Relaxed structures: W(110) on Al2SiO5(101) (andalusite structure)

The metal film is strained to fit the substrate, and the learned potential PET-MAD placed it. DFT then relaxed the substrate's upper half and the film's two nearest planes, with the rest of the film rigid.

The interface (16 Al, 40 O, 8 Si and 44 W atoms), relaxed in r2SCAN+rVV10:
108
Lattice="0 7.8791 0 -9.5476 0 0 0 0 28.3843" pbc="T T F"
O -7.305 1.103 5.501
O -2.531 2.836 5.5
O -4.543 0.967 5.743
O -9.317 2.972 5.743
Al -6.015 0.348 6.413
Si -3.377 1.837 6.405
Si -8.151 2.102 6.405
Al -1.241 3.59 6.412
O -2.306 0.673 6.986
O -7.08 3.266 6.986
O -2.129 5.022 7.153
O -6.903 6.795 7.153
Al -7.286 5.05 7.293
Al -2.513 6.768 7.293
O -8.707 1.139 7.701
O -3.933 2.8 7.701
O -8.966 5.073 7.666
O -4.192 6.745 7.666
O -6.07 1.129 8.038
O -1.296 2.809 8.037
Al -0.879 1.085 8.238
Al -5.653 2.854 8.237
O -5.854 4.717 8.269
O -1.081 7.101 8.269
Al -7.319 0.048 8.715
Al -2.545 3.891 8.715
Si -4.902 5.906 8.825
Si -0.128 5.912 8.825
O -3.765 5.032 9.601
O -8.539 6.787 9.601
O -1.005 4.984 9.797
O -5.779 6.835 9.797
O -0.846 1.065 10.083
O -5.615 2.889 10.102
O -7.62 1.121 10.283
O -2.865 2.827 10.29
Al -8.924 0.036 11.067
Si -6.494 1.969 11.131
Si -1.726 1.979 11.117
Al -4.153 3.921 11.106
Al -0.977 5.017 11.597
Al -5.721 6.821 11.61
O -5.58 0.799 11.796
O -0.818 3.162 11.758
O -5.388 5.047 11.846
O -0.637 6.793 11.764
O -2.73 4.969 12.042
O -7.497 6.849 11.988
O -2.386 1.06 12.325
O -7.173 2.898 12.323
O -9.249 1.105 12.536
O -4.469 2.876 12.602
O -9.081 4.719 12.749
O -4.255 7.112 12.753
Al -8.944 2.837 12.908
Al -4.154 1.135 12.974
Si -3.317 5.886 13.242
Si -8.138 5.963 13.178
Al -0.946 7.85 13.239
Al -5.744 3.979 13.315
O -6.908 5.255 13.964
O -2.051 6.588 13.988
O -9.007 6.98 14.081
O -4.125 4.919 14.292
W -3.677 0.817 16.082
W -1.111 1.573 16.085
W -8.065 2.205 16.095
W -5.47 2.824 16.101
W -2.843 3.657 16.054
W -0.217 4.324 16.147
W -7.124 5.024 16.054
W -1.938 6.537 16.111
W -8.878 7.238 16.066
W -6.257 0.067 16.182
W -4.584 5.787 16.177
W -1.495 0.069 18.317
W -8.457 0.792 18.342
W -5.843 1.483 18.328
W -3.244 2.215 18.303
W -0.662 2.944 18.314
W -7.586 3.628 18.332
W -4.999 4.358 18.325
W -2.392 5.077 18.321
W -9.322 5.798 18.326
W -6.73 6.503 18.337
W -4.097 7.228 18.354
W -6.285 0.063 20.592
W -3.681 0.779 20.592
W -1.078 1.496 20.592
W -8.021 2.212 20.592
W -5.417 2.928 20.592
W -2.813 3.644 20.592
W -0.21 4.361 20.592
W -7.153 5.077 20.592
W -4.549 5.793 20.592
W -1.946 6.509 20.592
W -8.889 7.226 20.592
W -1.512 0.063 22.827
W -8.455 0.779 22.827
W -5.851 1.495 22.827
W -3.247 2.212 22.827
W -0.644 2.928 22.827
W -7.587 3.644 22.827
W -4.983 4.361 22.827
W -2.379 5.077 22.827
W -9.323 5.793 22.827
W -6.719 6.509 22.827
W -4.115 7.226 22.827

The substrate's slab alone (16 Al, 40 O and 8 Si atoms), relaxed in r2SCAN+rVV10:
64
Lattice="0 7.8791 0 -9.5476 0 0 0 0 28.3843" pbc="T T F"
O -7.305 1.103 5.501
O -2.531 2.836 5.5
O -4.543 0.967 5.743
O -9.317 2.972 5.743
Al -6.015 0.348 6.413
Si -3.377 1.837 6.405
Si -8.151 2.102 6.405
Al -1.241 3.59 6.412
O -2.306 0.673 6.986
O -7.08 3.266 6.986
O -2.129 5.022 7.153
O -6.903 6.795 7.153
Al -7.286 5.05 7.293
Al -2.513 6.768 7.293
O -8.707 1.139 7.701
O -3.933 2.8 7.701
O -8.966 5.073 7.666
O -4.192 6.745 7.666
O -6.07 1.129 8.038
O -1.296 2.809 8.037
Al -0.879 1.085 8.238
Al -5.653 2.854 8.237
O -5.854 4.717 8.269
O -1.081 7.101 8.269
Al -7.319 0.048 8.715
Al -2.545 3.891 8.715
Si -4.902 5.906 8.825
Si -0.128 5.912 8.825
O -3.765 5.032 9.601
O -8.539 6.787 9.601
O -1.005 4.984 9.797
O -5.779 6.835 9.797
O -0.839 1.034 10.058
O -5.613 2.905 10.058
O -7.657 1.057 10.276
O -2.884 2.881 10.275
Si -6.51 1.969 11.016
Si -1.737 1.969 11.016
Al -4.069 4.01 11.166
Al -8.842 7.807 11.167
O -5.556 0.79 11.596
O -0.783 3.148 11.596
Al -0.968 5.017 11.636
Al -5.742 6.8 11.636
O -5.322 5.077 11.841
O -0.548 6.739 11.84
O -2.454 1.123 12.16
O -7.228 2.814 12.16
O -2.687 5.092 12.177
O -7.461 6.725 12.177
Al -4.121 1.123 12.566
Al -8.896 2.815 12.566
O -9.267 1.071 12.727
O -4.493 2.867 12.727
O -9.099 4.597 12.885
O -4.325 7.22 12.885
Al -5.369 4.298 13.468
Si -8.019 5.753 13.466
Si -3.245 6.063 13.467
Al -0.595 7.519 13.468
O -6.858 4.879 14.126
O -2.083 6.937 14.127
O -4.089 5.066 14.378
O -8.862 6.75 14.377

The strained film alone (44 W atoms), relaxed in r2SCAN+rVV10:
44
Lattice="0 7.8791 0 -9.5476 0 0 0 0 28.3843" pbc="T T F"
W -8.267 0.483 16.332
W -5.663 1.199 16.332
W -3.059 1.915 16.332
W -0.456 2.631 16.332
W -7.399 3.348 16.332
W -4.795 4.064 16.332
W -2.191 4.78 16.332
W -9.135 5.497 16.332
W -6.531 6.213 16.332
W -3.927 6.929 16.332
W -1.323 7.645 16.332
W -3.494 0.482 18.521
W -0.89 1.198 18.521
W -7.833 1.914 18.521
W -5.23 2.63 18.521
W -2.626 3.347 18.521
W -0.022 4.063 18.521
W -6.965 4.779 18.521
W -4.362 5.495 18.521
W -1.758 6.212 18.521
W -8.701 6.928 18.521
W -6.097 7.644 18.521
W -8.267 0.482 20.791
W -5.663 1.198 20.791
W -3.059 1.915 20.791
W -0.455 2.631 20.791
W -7.399 3.347 20.791
W -4.795 4.064 20.791
W -2.191 4.78 20.791
W -9.135 5.496 20.791
W -6.531 6.212 20.791
W -3.927 6.929 20.791
W -1.323 7.645 20.791
W -3.493 0.482 23.026
W -0.889 1.198 23.026
W -7.833 1.915 23.026
W -5.229 2.631 23.026
W -2.625 3.347 23.026
W -0.021 4.063 23.026
W -6.965 4.78 23.026
W -4.361 5.496 23.026
W -1.757 6.212 23.026
W -8.701 6.929 23.026
W -6.097 7.645 23.026
